Relaxed surfaces of TbRhNiAs2 (P4/nmm)

Miller indices refer to the conventional cell with roughly a = 4.1 Å, c = 9.6 Å. A slab's termination, or an adsorbate's site, needn't be the most stable one. Unless it was free, the lattice is the bulk crystal's, which may come from another functional.

A (112) slab (20 As, 10 Ni, 10 Rh and 10 Tb atoms), relaxed in r2SCAN:
50
Lattice="5.8856 0 0 0 11.2263 0 0 0 26.7521" pbc="T T F"
As 1.63 2.641 7.882
As 4.255 2.641 7.882
As 0 10.098 7.904
Ni 0 4.212 8.067
Tb 2.943 11.087 8.492
Tb 2.943 5.398 8.557
Rh 1.397 8.256 8.655
Rh 4.488 8.256 8.655
Ni 0 1.052 8.814
As 0 6.264 8.957
Ni 2.943 2.751 9.95
As 2.943 8.586 10.424
As 1.461 1.085 10.7
As 4.425 1.085 10.7
Tb 0 3.749 10.782
Rh 1.477 6.621 11.005
Rh 4.409 6.621 11.005
Tb 0 9.533 10.964
As 2.943 4.608 11.373
Ni 2.943 10.611 11.508
Ni 0 1.144 12.559
As 0 7.037 12.953
Tb 2.943 2.147 13.262
Rh 1.478 5.055 13.376
Rh 4.407 5.055 13.376
As 1.475 10.668 13.376
As 4.41 10.668 13.376
Tb 2.943 7.963 13.491
As 0 3.073 13.799
Ni 0 8.966 14.193
Ni 2.943 10.725 15.244
As 2.943 5.502 15.379
Rh 1.477 3.488 15.747
Rh 4.409 3.488 15.747
Tb 0 0.577 15.788
Tb 0 6.361 15.971
As 1.461 9.025 16.052
As 4.425 9.025 16.052
As 2.943 1.524 16.328
Ni 2.943 7.359 16.802
As 0 3.846 17.795
Ni 0 9.058 17.938
Rh 1.397 1.854 18.097
Rh 4.488 1.854 18.097
Tb 2.943 4.712 18.195
Tb 2.943 10.249 18.26
Ni 0 5.898 18.685
As 0 0.012 18.848
As 1.63 7.469 18.87
As 4.255 7.469 18.87

A (100) slab (12 As, 6 Ni, 6 Rh and 6 Tb atoms), relaxed in r2SCAN:
30
Lattice="4.1617 0 0 0 9.5597 0 0 0 25.7844" pbc="T T F"
As 1.04 4.664 7.328
As 3.121 8.217 7.637
Ni 3.121 5.779 7.708
Tb 3.121 2.511 7.894
Rh 1.04 9.418 8.008
Ni 1.04 3.72 9.642
Tb 1.04 7.041 9.639
As 3.121 4.788 9.743
As 1.04 1.403 9.843
Rh 3.121 0.035 9.865
As 1.04 4.77 11.797
As 3.121 8.155 11.838
Rh 1.04 0.015 11.897
Tb 3.121 2.493 11.895
Ni 3.121 5.868 11.865
As 1.04 1.405 13.947
Ni 1.04 3.692 13.919
Tb 1.04 7.067 13.889
Rh 3.121 9.545 13.888
As 3.121 4.79 13.988
As 3.121 8.156 15.941
Rh 1.04 9.525 15.92
As 1.04 4.771 16.042
Tb 3.121 2.519 16.146
Ni 3.121 5.84 16.143
Rh 3.121 0.142 17.776
Tb 1.04 7.049 17.89
As 1.04 1.343 18.147
Ni 1.04 3.781 18.076
As 3.121 4.896 18.457

A (101) slab (12 As, 6 Ni, 6 Rh and 6 Tb atoms), relaxed in r2SCAN:
30
Lattice="4.1617 0 0 0 10.4264 0 0 0 26.7788" pbc="T T F"
Tb 1.04 2.071 8.019
As 3.121 4.175 8.25
As 3.121 0.207 8.846
Ni 1.04 4.987 9.032
Rh 1.04 9.424 9.135
As 1.04 7.124 9.936
Ni 3.121 2.366 10.025
As 1.04 3.287 10.586
Rh 3.121 8.26 10.611
Tb 3.121 5.307 11.343
Tb 1.04 0.274 11.478
As 3.121 2.349 12.406
Rh 1.04 7.485 12.438
Ni 1.04 3.332 12.945
As 3.121 8.759 12.979
Ni 3.121 0.45 13.834
As 1.04 5.449 13.8
Rh 3.121 6.723 14.341
As 1.04 1.432 14.373
Tb 3.121 3.507 15.3
Tb 1.04 8.901 15.436
As 3.121 0.495 16.193
Rh 1.04 5.948 16.168
Ni 1.04 1.415 16.753
As 3.121 7.084 16.843
Rh 3.121 4.784 17.644
Ni 3.121 9.221 17.747
As 1.04 3.575 17.933
As 1.04 10.033 18.529
Tb 3.121 1.711 18.76

A (103) slab (20 As, 10 Ni, 10 Rh and 10 Tb atoms), relaxed in r2SCAN:
50
Lattice="4.1617 0 0 0 15.7248 0 0 0 26.7654" pbc="T T F"
As 3.121 5.777 7.482
Ni 3.121 3.457 7.93
As 1.04 10.626 8.03
Rh 1.04 13.045 8.266
Tb 1.04 0.604 8.535
As 3.121 14.274 8.518
As 1.04 3.875 8.632
Ni 1.04 6.19 8.574
Tb 3.121 8.483 8.567
Rh 3.121 11.364 9.106
As 3.121 2.181 9.923
Rh 1.04 9.885 10.429
As 1.04 7.418 10.468
Ni 3.121 15.54 10.57
Tb 3.121 5.175 10.694
Ni 1.04 2.854 10.83
Tb 1.04 13.109 10.949
As 1.04 0.531 11.44
As 3.121 10.75 11.454
Rh 3.121 8.256 11.668
As 1.04 4.158 12.737
As 3.121 14.504 12.686
Rh 1.04 6.646 12.848
Tb 3.121 1.871 13.165
Ni 3.121 12.18 13.224
Ni 1.04 15.169 13.541
Tb 1.04 9.753 13.6
Rh 3.121 4.978 13.917
As 3.121 7.466 14.028
As 1.04 12.845 14.08
Rh 1.04 3.367 15.098
As 1.04 0.873 15.311
As 3.121 11.093 15.325
Tb 3.121 14.239 15.817
Ni 3.121 8.77 15.936
Tb 1.04 6.449 16.071
Ni 1.04 11.808 16.195
Rh 3.121 1.739 16.336
As 3.121 4.206 16.297
As 1.04 9.442 16.842
Rh 1.04 0.259 17.659
As 3.121 7.748 18.133
Tb 1.04 3.14 18.199
Ni 3.121 5.434 18.192
Tb 3.121 11.019 18.23
As 1.04 13.075 18.247
Rh 3.121 14.303 18.5
As 3.121 0.998 18.736
Ni 1.04 8.167 18.835
As 1.04 5.847 19.284
